Relaxed structures from a DFT study of the reaction As (adatom) + P (top layer) → As (top layer) + P (adatom) (an adatom's exchange into the top layer) on clean GaP(110)

They can include metastable forms and reference structures, such as a clean host or a free molecule. Learned potentials proposed many of the starting structures, and made any amorphous part.

A slab (AsGa30H12P30, net moment 1 μB), relaxed in r2SCAN+rVV10 with the first 24 atoms held:
73
Lattice="11.5332 0 0 0 10.8736 0 0 0 22.5" pbc="T T F"
H 1.922 3.625 6
H 5.767 3.625 6
H 9.611 3.625 6
H 1.922 9.062 6
H 5.767 9.062 6
H 9.611 9.062 6
H 0 0.534 6.114
H 3.844 0.534 6.114
H 7.689 0.534 6.114
H 0 5.97 6.114
H 3.844 5.97 6.114
H 7.689 5.97 6.114
P 0 1.359 7.282
P 3.844 1.359 7.282
P 7.689 1.359 7.282
Ga 1.922 2.718 7.282
Ga 5.767 2.718 7.282
Ga 9.611 2.718 7.282
P 0 6.796 7.282
P 3.844 6.796 7.282
P 7.689 6.796 7.282
Ga 1.922 8.155 7.282
Ga 5.767 8.155 7.282
Ga 9.611 8.155 7.282
P 1.927 4.021 9.206
P 5.767 4.008 9.223
P 9.606 4.021 9.207
Ga 0 5.375 9.176
Ga 3.85 5.376 9.177
Ga 7.683 5.377 9.178
P 1.927 9.447 9.219
P 5.767 9.444 9.224
P 9.606 9.447 9.219
Ga 0 10.796 9.159
Ga 3.849 10.811 9.184
Ga 7.684 10.811 9.184
P 0.001 1.317 11.063
P 3.848 1.271 11.137
P 7.685 1.271 11.138
Ga 5.767 2.643 11.129
Ga 1.947 2.654 11.098
Ga 9.587 2.654 11.099
P -0.001 6.715 11.123
P 3.85 6.705 11.133
P 7.683 6.705 11.135
Ga 1.931 8.074 11.114
Ga 5.767 8.091 11.137
Ga 9.602 8.076 11.116
Ga 0.005 10.809 12.949
P 1.914 3.984 13.021
P 9.618 3.984 13.024
P 1.93 9.464 13.041
P 9.607 9.467 13.042
P 5.765 4.006 13.066
Ga 0 5.356 13.086
Ga 3.831 5.358 13.113
Ga 7.701 5.358 13.114
P 5.767 9.483 13.065
Ga 3.839 10.855 13.155
Ga 7.695 10.855 13.157
Ga 5.761 2.285 14.633
Ga 1.92 7.702 14.553
Ga 5.767 7.707 14.552
Ga 9.614 7.704 14.553
Ga 1.93 2.403 14.746
Ga 9.597 2.394 14.739
P 11.521 0.958 15.119
P 0 6.553 15.142
P 3.828 1.148 15.225
P 7.695 1.15 15.227
P 3.841 6.571 15.155
P 7.693 6.573 15.156
As 0.005 3.074 16.227

A slab (AsGa30H12P30, net moment 1 μB), relaxed in r2SCAN+rVV10 with the first 24 atoms held:
73
Lattice="11.5332 0 0 0 10.8736 0 0 0 22.5" pbc="T T F"
H 1.922 3.625 6
H 5.767 3.625 6
H 9.611 3.625 6
H 1.922 9.062 6
H 5.767 9.062 6
H 9.611 9.062 6
H 0 0.534 6.114
H 3.844 0.534 6.114
H 7.689 0.534 6.114
H 0 5.97 6.114
H 3.844 5.97 6.114
H 7.689 5.97 6.114
P 0 1.359 7.282
P 3.844 1.359 7.282
P 7.689 1.359 7.282
Ga 1.922 2.718 7.282
Ga 5.767 2.718 7.282
Ga 9.611 2.718 7.282
P 0 6.796 7.282
P 3.844 6.796 7.282
P 7.689 6.796 7.282
Ga 1.922 8.155 7.282
Ga 5.767 8.155 7.282
Ga 9.611 8.155 7.282
P 1.918 4.021 9.207
P 5.771 4.021 9.207
P 9.611 4.008 9.223
Ga 3.844 5.375 9.176
Ga 7.695 5.376 9.177
Ga 11.528 5.376 9.177
P 1.917 9.447 9.219
P 5.771 9.447 9.219
P 9.611 9.444 9.223
Ga 3.844 10.797 9.159
Ga 7.693 10.811 9.184
Ga 11.529 10.811 9.184
P 3.845 1.317 11.064
P 7.692 1.271 11.137
P 11.53 1.271 11.138
Ga 9.611 2.644 11.129
Ga 1.898 2.654 11.1
Ga 5.791 2.654 11.099
P 3.844 6.715 11.124
P 7.695 6.705 11.133
P 11.527 6.705 11.134
Ga 1.913 8.076 11.115
Ga 5.776 8.074 11.114
Ga 9.611 8.091 11.136
Ga 3.848 10.808 12.947
P 1.929 3.984 13.024
P 5.758 3.984 13.023
P 1.917 9.467 13.041
P 5.774 9.464 13.04
P 9.61 4.006 13.066
Ga 0.012 5.359 13.115
Ga 3.844 5.356 13.088
Ga 7.676 5.359 13.113
P 9.611 9.483 13.065
Ga 0.006 10.856 13.157
Ga 7.683 10.856 13.155
Ga 9.607 2.285 14.635
Ga 1.925 7.704 14.552
Ga 5.764 7.702 14.552
Ga 9.611 7.708 14.553
Ga 1.909 2.397 14.743
Ga 5.776 2.404 14.747
P 3.835 0.956 15.117
P 3.844 6.555 15.143
P 7.673 1.149 15.226
P 0.008 1.15 15.227
P 0.003 6.573 15.155
P 7.686 6.572 15.155
As 3.849 3.064 16.232

A slab (AsGa30H12P30, net moment 1 μB), relaxed in r2SCAN+rVV10 with the first 24 atoms held:
73
Lattice="11.5332 0 0 0 10.8736 0 0 0 22.5" pbc="T T F"
H 1.922 3.625 6
H 5.767 3.625 6
H 9.611 3.625 6
H 1.922 9.062 6
H 5.767 9.062 6
H 9.611 9.062 6
H 0 0.534 6.114
H 3.844 0.534 6.114
H 7.689 0.534 6.114
H 0 5.97 6.114
H 3.844 5.97 6.114
H 7.689 5.97 6.114
P 0 1.359 7.282
P 3.844 1.359 7.282
P 7.689 1.359 7.282
Ga 1.922 2.718 7.282
Ga 5.767 2.718 7.282
Ga 9.611 2.718 7.282
P 0 6.796 7.282
P 3.844 6.796 7.282
P 7.689 6.796 7.282
Ga 1.922 8.155 7.282
Ga 5.767 8.155 7.282
Ga 9.611 8.155 7.282
P 1.921 4.023 9.202
P 5.77 4.013 9.217
P 9.606 4.013 9.219
Ga 3.85 5.376 9.179
Ga 7.687 5.379 9.181
Ga 11.528 5.372 9.17
P 1.924 9.448 9.216
P 5.77 9.447 9.222
P 9.608 9.447 9.219
Ga 3.847 10.803 9.17
Ga 7.689 10.813 9.186
Ga 11.53 10.806 9.177
P 3.837 1.306 11.09
P 7.691 1.271 11.142
P 11.528 1.277 11.117
Ga 1.905 2.649 11.084
Ga 5.781 2.649 11.118
Ga 9.608 2.646 11.119
P 3.858 6.707 11.133
P 7.69 6.709 11.14
P 11.532 6.713 11.111
Ga 1.926 8.068 11.105
Ga 5.771 8.094 11.134
Ga 9.61 8.085 11.123
P 1.931 3.999 12.992
P 1.897 9.448 13.026
P 9.615 9.467 13.049
Ga 3.771 10.854 13.037
P 5.775 3.984 13.06
P 9.633 4.014 13.052
Ga 0.019 5.38 13.085
Ga 3.849 5.36 13.115
Ga 7.691 5.364 13.124
P 5.736 9.502 13.055
Ga 0.004 10.843 13.11
Ga 7.694 10.832 13.15
Ga 5.756 7.728 14.549
Ga 5.928 2.283 14.644
Ga 9.716 2.274 14.586
Ga 1.918 7.702 14.552
Ga 9.612 7.704 14.552
Ga 1.837 2.558 14.815
P 0.002 6.559 15.147
P 4.135 0.916 15.196
P 0.081 1.111 15.184
P 7.826 1.133 15.222
P 3.843 6.572 15.154
P 7.678 6.589 15.156
As 3.66 2.907 16.308

A slab (AsGa30H12P30, net moment 1 μB), relaxed in r2SCAN+rVV10 with the first 24 atoms held:
73
Lattice="11.5332 0 0 0 10.8736 0 0 0 22.5" pbc="T T F"
H 1.922 3.625 6
H 5.767 3.625 6
H 9.611 3.625 6
H 1.922 9.062 6
H 5.767 9.062 6
H 9.611 9.062 6
H 0 0.534 6.114
H 3.844 0.534 6.114
H 7.689 0.534 6.114
H 0 5.97 6.114
H 3.844 5.97 6.114
H 7.689 5.97 6.114
P 0 1.359 7.282
P 3.844 1.359 7.282
P 7.689 1.359 7.282
Ga 1.922 2.718 7.282
Ga 5.767 2.718 7.282
Ga 9.611 2.718 7.282
P 0 6.796 7.282
P 3.844 6.796 7.282
P 7.689 6.796 7.282
Ga 1.922 8.155 7.282
Ga 5.767 8.155 7.282
Ga 9.611 8.155 7.282
P 1.917 4.009 9.213
P 5.772 4.009 9.212
P 9.611 3.997 9.232
Ga 3.844 5.362 9.151
Ga 7.696 5.374 9.182
Ga 11.526 5.374 9.182
P 1.914 9.461 9.213
P 5.774 9.461 9.213
P 9.611 9.451 9.22
Ga 3.844 10.807 9.175
Ga 7.697 10.813 9.182
Ga 11.525 10.814 9.182
P 3.844 6.782 11.041
P 3.844 1.251 11.126
Ga 1.906 2.603 11.086
Ga 5.783 2.602 11.085
Ga 9.611 2.615 11.132
P 7.703 6.739 11.124
P 11.519 6.739 11.124
Ga 1.898 8.112 11.119
Ga 5.79 8.113 11.119
P 7.69 1.237 11.154
P 11.532 1.237 11.155
Ga 9.611 8.137 11.156
Ga 3.845 5.314 12.848
P 1.915 4.002 12.947
P 5.774 4.002 12.945
P 9.611 4.011 13.037
Ga 0.002 5.358 13.06
Ga 7.687 5.358 13.06
P 1.935 9.43 13.104
P 5.755 9.431 13.104
P 9.61 9.514 13.121
Ga 3.845 10.847 13.147
Ga 0.035 0.008 13.233
Ga 7.654 0.011 13.234
Ga 9.61 2.317 14.642
Ga 1.822 7.63 14.574
Ga 5.869 7.63 14.572
Ga 9.612 7.704 14.563
Ga 2.039 2.566 14.792
Ga 5.646 2.575 14.797
P 3.846 6.441 14.979
P 3.844 1.138 15.17
P 0.068 1.297 15.227
P 7.617 1.302 15.227
P 7.738 6.48 15.177
P 11.486 6.48 15.178
As 3.847 4.299 16.034

A slab (AsGa30H12P30, net moment 1 μB), relaxed in r2SCAN+rVV10 with the first 24 atoms held:
73
Lattice="11.5332 0 0 0 10.8736 0 0 0 22.5" pbc="T T F"
H 1.922 3.625 6
H 5.767 3.625 6
H 9.611 3.625 6
H 1.922 9.062 6
H 5.767 9.062 6
H 9.611 9.062 6
H 0 0.534 6.114
H 3.844 0.534 6.114
H 7.689 0.534 6.114
H 0 5.97 6.114
H 3.844 5.97 6.114
H 7.689 5.97 6.114
P 0 1.359 7.282
P 3.844 1.359 7.282
P 7.689 1.359 7.282
Ga 1.922 2.718 7.282
Ga 5.767 2.718 7.282
Ga 9.611 2.718 7.282
P 0 6.796 7.282
P 3.844 6.796 7.282
P 7.689 6.796 7.282
Ga 1.922 8.155 7.282
Ga 5.767 8.155 7.282
Ga 9.611 8.155 7.282
P 1.917 4.008 9.214
P 5.771 4.008 9.214
P 9.611 3.998 9.231
Ga 3.844 5.362 9.152
Ga 7.696 5.374 9.181
Ga 11.526 5.374 9.181
P 1.914 9.461 9.212
P 5.775 9.461 9.212
P 9.611 9.451 9.219
Ga 3.844 10.806 9.174
Ga 7.697 10.813 9.182
Ga 11.525 10.813 9.181
P 3.844 6.786 11.041
P 3.844 1.248 11.126
Ga 1.906 2.6 11.087
Ga 5.783 2.6 11.087
Ga 9.611 2.615 11.13
P 7.706 6.739 11.124
P 11.516 6.739 11.124
Ga 1.895 8.111 11.118
Ga 5.794 8.111 11.118
P 7.692 1.238 11.152
P 11.531 1.237 11.152
Ga 9.611 8.143 11.159
Ga 3.845 5.31 12.838
P 1.916 4 12.946
P 5.773 4 12.945
P 9.611 4.007 13.035
Ga 0.001 5.354 13.057
Ga 7.688 5.354 13.057
P 1.927 9.432 13.1
P 5.762 9.432 13.099
P 9.611 9.526 13.124
Ga 3.845 10.839 13.144
Ga 0.037 0.024 13.238
Ga 7.652 0.025 13.239
Ga 1.767 7.651 14.581
Ga 5.923 7.651 14.581
Ga 9.611 7.709 14.553
Ga 9.61 2.321 14.652
Ga 2.07 2.589 14.814
Ga 5.616 2.593 14.816
As 3.846 6.42 15.084
P 3.844 1.113 15.166
P 0.081 1.317 15.231
P 7.606 1.319 15.231
P 7.761 6.471 15.179
P 11.462 6.472 15.18
P 3.846 4.195 15.957
